Relaxed surfaces of Ce3Ca3La7N13 (Cm)

Miller indices refer to the conventional cell with roughly a = 12.1 Å, b = 3.7 Å, c = 21.0 Å, beta = 105.2°. A slab's termination, or an adsorbate's site, needn't be the most stable one. Unless it was free, the lattice is the bulk crystal's, which may come from another functional.

A (311) slab (12 Ca, 12 Ce, 28 La and 52 N atoms), relaxed in r2SCAN with the first 52 atoms held:
104
Lattice="8.1686 0 0 1.6046 21.3559 0 0 0 23.6598" pbc="T T F"
N 3.07 1.642 10.406
N 3.075 9.903 10.407
N 7.961 16.454 10.407
Ce 8.922 10.674 10.547
La 4.016 12.327 10.541
La 7.305 14.021 10.547
La 8.906 18.875 10.545
N 8.164 0.012 10.583
Ca 5.731 0.84 10.598
Ce 0.763 2.431 10.553
La 4.044 4.041 10.579
N 1.531 4.672 10.581
La 7.326 5.814 10.554
N 4.848 6.45 10.588
La 2.459 7.51 10.572
N 8.191 8.284 10.601
Ca 5.728 9.104 10.591
N 1.557 12.911 10.608
N 4.887 14.82 10.586
Ca 2.438 15.657 10.583
Ce 5.644 17.223 10.551
N 6.443 19.46 10.609
La 4.026 20.573 10.551
N 6.58 3.192 10.669
N 6.577 11.441 10.665
N 3.294 17.986 10.667
N 0.606 2.456 12.991
N 8.78 10.716 12.992
N 5.498 17.267 12.993
La 8.127 0.03 13.136
Ce 6.468 3.244 13.139
La 4.862 6.627 13.139
Ce 6.459 11.487 13.132
La 1.553 13.14 13.126
La 4.841 14.834 13.133
Ce 3.18 18.036 13.137
La 6.442 19.688 13.131
N 5.7 0.826 13.169
Ca 3.267 1.654 13.184
La 1.58 4.854 13.164
N 7.236 5.485 13.167
N 2.385 7.263 13.173
La 8.164 8.323 13.158
N 5.727 9.098 13.186
Ca 3.265 9.917 13.177
N 7.262 13.724 13.194
N 2.423 15.633 13.171
Ca 8.143 16.471 13.169
N 3.979 20.274 13.194
N 4.117 4.005 13.254
N 4.113 12.254 13.251
N 8.999 18.8 13.253
La 6.49 3.193 8.014
La 1.572 4.892 7.998
La 4.936 6.695 8.019
La 6.486 11.445 7.977
La 1.599 13.172 7.987
La 3.207 18.007 7.981
La 6.488 19.722 7.994
Ce 3.254 1.605 8.098
N 3.95 3.793 8.132
N 7.302 5.575 8.138
N 2.537 7.455 8.138
Ca 8.231 8.26 8.148
N 5.428 9.093 8.132
Ce 3.246 9.853 8.086
N 4.004 12.042 8.127
N 7.372 13.936 8.122
Ca 4.935 14.826 8.146
N 2.116 15.647 8.138
Ce 8.145 16.406 8.096
N 8.88 18.598 8.131
N 4.067 20.462 8.126
Ca 0.054 0.012 8.152
N 5.39 0.829 8.152
N 0.807 2.429 8.233
N 8.953 10.667 8.23
N 5.661 17.206 8.237
N 6.361 3.22 15.44
N 6.385 11.467 15.446
N 3.098 18.046 15.439
N 3.268 1.645 15.56
Ca 0.866 2.456 15.574
Ce 3.976 4.022 15.616
N 1.782 4.77 15.586
N 4.801 6.236 15.583
N 8.124 8.005 15.587
N 3.321 9.91 15.571
Ca 0.858 10.713 15.569
Ce 3.96 12.273 15.611
N 1.786 13.022 15.555
N 4.833 14.458 15.599
N 8.154 16.422 15.554
Ca 5.739 17.276 15.553
Ce 8.855 18.815 15.608
N 6.685 19.559 15.556
N 9.725 21.009 15.601
La 5.647 0.809 15.695
La 7.238 5.662 15.732
La 2.384 7.396 15.704
La 5.704 9.142 15.711
La 7.212 13.948 15.702
La 2.364 15.612 15.693
La 3.922 20.479 15.708

A (010) slab (18 Ca, 18 Ce, 42 La and 78 N atoms), relaxed in r2SCAN with the first 52 atoms held:
156
Lattice="12.0896 0 0 5.4975 20.3718 0 0 0 24.7971" pbc="T T F"
N 4.512 0.686 11.483
La 8.794 1.523 11.483
N 1.019 2.124 11.483
La 5.519 3.222 11.483
N 9.881 3.818 11.483
La 2.273 4.834 11.483
N 6.688 5.564 11.483
Ca 11.07 6.349 11.483
N 3.105 7.166 11.483
Ce 7.677 7.86 11.483
N 12.217 8.556 11.483
La 4.376 9.438 11.483
N 8.762 9.975 11.483
La 13.201 11.053 11.483
N 5.553 11.803 11.483
Ca 9.952 12.603 11.483
N 14.088 13.415 11.483
Ce 6.575 14.106 11.483
N 11.11 14.799 11.483
La 15.364 15.683 11.483
N 7.656 16.223 11.483
La 12.099 17.301 11.483
N 16.53 18.051 11.483
Ca 8.861 18.836 11.483
N 12.975 19.659 11.483
Ce 17.567 20.367 11.483
N 10.557 0.686 13.314
La 2.749 1.523 13.314
N 7.063 2.124 13.314
La 11.564 3.222 13.314
N 3.836 3.818 13.314
La 8.317 4.834 13.314
N 12.733 5.564 13.314
Ca 5.025 6.349 13.314
N 9.15 7.166 13.314
Ce 13.722 7.86 13.314
N 6.172 8.556 13.314
La 10.421 9.438 13.314
N 2.717 9.975 13.314
La 7.156 11.053 13.314
N 11.597 11.803 13.314
Ca 3.908 12.603 13.314
N 8.043 13.415 13.314
Ce 12.62 14.106 13.314
N 5.066 14.799 13.314
La 9.319 15.683 13.314
N 13.7 16.223 13.314
La 6.054 17.301 13.314
N 10.485 18.051 13.314
Ca 14.906 18.836 13.314
N 6.931 19.659 13.314
Ce 11.522 20.367 13.314
La 5.504 3.004 7.821
La 2.45 5.068 7.785
La 13.281 11.084 7.841
La 12.17 17.315 7.843
La 8.847 1.385 7.855
Ce 7.677 7.763 7.889
La 4.422 9.234 7.879
Ce 6.53 14.013 7.899
La 15.345 15.358 7.86
Ce 17.545 20.32 7.905
N 0.904 1.864 8.011
N 9.721 3.478 8.032
N 6.757 5.884 8.026
Ca 11.119 6.536 8.036
N 8.562 9.698 7.971
N 5.624 12.093 8.04
Ca 9.981 12.823 8.033
N 7.427 15.925 7.966
N 16.652 18.43 8.011
Ca 8.902 19.121 8.03
N 4.538 0.901 8.163
N 3.277 7.175 8.172
N 12.235 8.636 8.211
N 14.214 13.353 8.189
N 11.088 14.867 8.226
N 13.034 19.474 8.241
N 3.918 3.984 9.348
N 12.892 5.556 9.319
N 7.049 2.267 9.393
La 11.554 3.177 9.419
N 2.822 10.123 9.376
N 11.684 11.78 9.38
N 13.817 16.318 9.37
N 10.527 18.058 9.394
La 8.308 4.715 9.477
N 9.286 7.101 9.513
N 5.976 8.634 9.539
La 10.402 9.481 9.493
La 7.162 11.004 9.494
N 8.142 13.348 9.542
N 4.869 14.852 9.517
La 9.279 15.749 9.494
La 6.031 17.261 9.462
N 7.085 19.613 9.518
N 10.45 0.735 9.573
La 2.685 1.611 9.551
Ca 5.05 6.31 9.623
Ce 13.738 7.904 9.619
Ca 3.894 12.522 9.622
Ce 12.62 14.112 9.616
Ca 14.895 18.769 9.576
Ce 11.559 20.34 9.612
N 4.405 0.735 15.224
La 8.73 1.611 15.246
Ca 11.094 6.31 15.174
Ce 7.694 7.904 15.178
Ca 9.939 12.522 15.175
Ce 6.575 14.112 15.182
Ca 8.85 18.769 15.221
Ce 5.515 20.34 15.185
La 2.264 4.715 15.32
N 3.241 7.101 15.284
N 12.021 8.634 15.258
La 4.357 9.481 15.304
La 13.207 11.004 15.303
N 14.187 13.348 15.255
N 10.914 14.852 15.28
La 15.324 15.749 15.303
La 12.076 17.261 15.335
N 13.129 19.613 15.279
N 1.005 2.267 15.404
La 5.509 3.177 15.378
N 9.963 3.984 15.449
N 8.867 10.123 15.421
N 5.639 11.78 15.417
N 7.772 16.318 15.427
N 16.571 18.058 15.403
N 6.848 5.556 15.478
N 10.583 0.901 16.634
N 9.322 7.175 16.625
N 6.19 8.636 16.586
N 8.169 13.353 16.608
N 5.043 14.867 16.571
N 6.989 19.474 16.556
N 6.949 1.864 16.786
N 3.676 3.478 16.765
N 12.802 5.884 16.771
Ca 5.074 6.536 16.761
N 14.607 9.698 16.826
N 11.668 12.093 16.757
Ca 3.936 12.823 16.765
N 13.472 15.925 16.831
N 10.607 18.43 16.786
Ca 14.947 19.121 16.767
La 2.802 1.385 16.942
Ce 13.721 7.763 16.908
La 10.467 9.234 16.918
Ce 12.574 14.013 16.898
La 9.3 15.358 16.937
Ce 11.5 20.32 16.892
La 11.549 3.004 16.976
La 8.495 5.068 17.012
La 7.236 11.084 16.956
La 6.125 17.315 16.955

A (10-4) slab (12 Ca, 12 Ce, 28 La and 52 N atoms), relaxed in r2SCAN with the first 52 atoms held:
104
Lattice="3.6628 0 0 0 47.456 0 0 0 23.8155" pbc="T T F"
N 1.831 9.248 10.415
N 1.831 23.889 10.428
N 1.831 38.489 10.45
N 1.831 5.606 10.559
La 0 11.068 10.615
N 1.831 13.02 10.615
Ce 0 14.683 10.64
N 1.831 16.299 10.625
N 1.831 27.62 10.625
Ce 0 29.281 10.647
La 0 7.382 10.744
Ca 0 18.396 10.711
N 1.831 20.2 10.699
La 0 21.979 10.715
La 0 25.623 10.655
N 1.831 30.903 10.653
Ca 0 32.977 10.739
N 1.831 34.805 10.723
La 0 36.576 10.734
La 0 40.218 10.677
N 1.831 42.219 10.651
Ce 0 43.877 10.669
N 1.831 45.505 10.674
Ca 0 0.134 10.761
N 1.831 1.972 10.766
La 0 3.757 10.806
N 0 14.707 13.01
N 0 29.348 13.023
N 0 43.949 13.045
N 0 0.222 13.246
N 0 11.065 13.154
La 1.831 16.528 13.21
N 0 18.48 13.21
Ce 1.831 20.142 13.235
N 0 21.759 13.22
La 1.831 31.082 13.25
N 0 33.079 13.22
Ce 1.831 34.741 13.242
N 0 36.363 13.248
Ce 1.831 1.88 13.264
N 0 3.508 13.269
La 1.831 12.841 13.338
Ca 1.831 23.856 13.306
N 0 25.66 13.293
La 1.831 27.439 13.31
Ca 1.831 38.436 13.334
N 0 40.265 13.318
La 1.831 42.035 13.329
La 1.831 45.677 13.272
Ca 1.831 5.593 13.356
N 0 7.432 13.361
La 1.831 9.217 13.401
La 1.831 5.514 8.126
Ce 1.831 9.241 8.136
La 1.831 20.087 8.143
Ce 1.831 23.856 8.136
La 1.831 1.832 8.226
N 0 10.82 8.2
Ca 1.831 12.9 8.179
La 1.831 16.473 8.155
N 0 25.396 8.233
Ca 1.831 27.523 8.206
La 1.831 31.088 8.176
La 1.831 34.691 8.171
Ce 1.831 38.451 8.159
Ca 1.831 42.14 8.23
La 1.831 45.698 8.202
N 0 3.859 8.315
N 0 7.64 8.259
N 0 14.788 8.349
N 0 18.488 8.292
N 0 22.232 8.253
N 0 33.06 8.315
N 0 36.795 8.277
N 0 39.962 8.253
N 0 0.161 8.357
N 0 29.367 8.365
N 0 43.936 8.393
N 1.831 20.261 15.545
N 1.831 2.02 15.602
N 1.831 34.831 15.567
N 1.831 5.779 15.715
N 1.831 16.63 15.718
La 0 22.006 15.714
N 1.831 23.953 15.66
Ce 0 25.614 15.72
N 1.831 27.111 15.736
N 1.831 31.147 15.736
La 0 36.572 15.741
N 1.831 38.552 15.685
Ce 0 40.202 15.739
La 0 3.699 15.754
Ce 0 7.349 15.766
N 1.831 8.955 15.782
N 1.831 12.998 15.838
La 0 18.309 15.837
Ca 0 29.334 15.804
N 1.831 41.723 15.759
Ca 0 43.905 15.825
N 1.831 45.763 15.767
Ca 0 11.017 15.859
La 0 32.85 15.852
La 0 47.432 15.876
La 0 14.598 16.016

A (10-2) slab (9 Ca, 9 Ce, 21 La and 39 N atoms), relaxed in r2SCAN with the first 43 atoms held:
78
Lattice="3.6628 0 0 0 27.6408 0 0 0 31.5501" pbc="T T F"
Ca 1.831 18.187 12.275
N 1.831 26.1 12.524
La 0 12.075 12.569
La 1.831 6.039 12.838
N 1.831 13.955 13.025
N 0 19.889 12.97
Ce 0 27.631 13.172
N 0 7.901 13.561
La 1.831 21.528 13.678
N 1.831 1.494 13.765
La 0 15.471 13.885
N 0 23.334 14.143
Ce 1.831 9.432 14.205
Ca 0 3.406 14.632
N 1.831 17.336 14.612
N 0 10.933 14.82
La 1.831 24.911 14.981
N 1.831 5.082 15.298
Ce 0 18.866 15.251
N 0 26.764 15.377
Ca 1.831 12.823 15.678
N 1.831 20.372 15.867
La 0 6.725 15.981
La 1.831 0.735 16.246
N 1.831 8.602 16.432
N 0 14.523 16.35
Ca 0 22.273 16.73
N 0 2.544 16.98
La 1.831 16.16 17.024
La 0 10.124 17.293
N 1.831 23.975 17.426
N 0 18.04 17.48
Ce 1.831 4.076 17.627
N 1.831 11.986 18.016
La 0 25.614 18.133
N 0 5.58 18.22
La 1.831 19.557 18.34
N 1.831 27.42 18.598
Ce 0 13.518 18.66
Ca 1.831 7.491 19.087
N 0 21.421 19.067
N 1.831 15.019 19.275
La 0 1.356 19.436
Ca 0 14.25 8.182
N 1.831 15.649 8.625
La 0 17.453 9.228
N 1.831 19.134 10.001
N 0 13.51 10.361
Ca 1.831 27.256 10.409
La 0 20.696 10.578
Ce 1.831 14.781 10.862
N 0 0.927 11.001
Ca 0 9.042 11.358
N 0 16.452 11.405
N 1.831 22.555 11.364
La 1.831 2.733 11.62
La 0 24.089 11.856
N 1.831 10.225 12.06
N 0 4.376 12.352
Ce 1.831 22.883 19.593
N 1.831 3.094 19.705
N 0 9.12 19.778
Ca 0 16.918 20.072
N 0 24.225 20.218
La 1.831 10.849 20.54
La 0 4.835 20.663
N 0 12.74 20.772
N 1.831 18.718 20.856
N 1.831 6.356 21.152
La 0 20.243 21.643
La 1.831 14.266 21.688
Ce 0 8.114 21.937
N 1.831 22.545 21.987
N 0 15.954 22.203
N 1.831 9.208 22.282
La 0 23.898 22.393
Ce 1.831 17.532 22.998
N 0 18.693 23.343
